Relaxed surfaces of CaIn5O8 (F-43m)

Miller indices refer to the conventional cell with roughly a = 9.4 Å. A slab's termination, or an adsorbate's site, needn't be the most stable one. Unless it was free, the lattice is the bulk crystal's, which may come from another functional.

A (100) slab with N added as an adsorbate (Ca4In20NO32), relaxed in RPBE with the first 41 atoms held:
57
Lattice="9.4756 0 0 0 9.4756 0 0 0 24.4956" pbc="T T F"
In 7.107 2.369 6.189
O 1.358 1.391 7.403
O 3.38 3.347 7.403
O 6.128 6.096 7.403
O 8.085 8.118 7.403
In 3.503 1.239 7.599
In 1.235 3.499 7.599
In 8.237 5.972 7.599
In 5.977 8.241 7.599
O 5.829 1.091 7.651
O 8.384 3.647 7.651
O 0.904 5.641 7.679
O 3.834 8.572 7.679
Ca 4.719 4.757 8.51
Ca 0.019 9.457 8.51
In 1.202 5.94 9.822
In 3.536 8.274 9.822
O 3.657 1.113 9.861
In 5.955 1.218 9.867
In 8.258 3.52 9.867
O 1.081 3.624 9.861
O 8.362 5.819 9.861
O 3.422 6.054 9.919
O 1.316 8.16 9.919
O 5.851 8.395 9.861
O 8.176 1.3 9.96
O 6.038 3.438 9.96
In 2.369 2.369 10.998
In 7.107 7.107 10.998
O 1.3 6.038 12.035
O 3.438 8.176 12.035
O 1.113 1.081 12.135
O 6.054 1.316 12.076
O 8.16 3.422 12.076
O 3.624 3.657 12.135
O 5.819 5.851 12.135
In 3.52 5.955 12.129
In 1.218 8.258 12.129
O 8.395 8.362 12.135
In 8.274 1.202 12.174
In 5.94 3.536 12.174
Ca 0.025 4.718 13.49
Ca 4.858 9.43 13.47
O 8.474 0.896 14.321
O 5.642 3.839 14.315
O 0.963 8.27 14.313
In 3.522 3.69 14.449
O 3.678 5.904 14.362
In 5.992 5.963 14.4
In 8.251 8.167 14.392
In 1.073 1.192 14.477
O 1.49 3.31 14.54
O 8.11 6.049 14.586
O 6.134 8.059 14.61
N 3.079 0.548 15.006
O 4.007 1.508 15.135
In 2.631 7.645 15.768
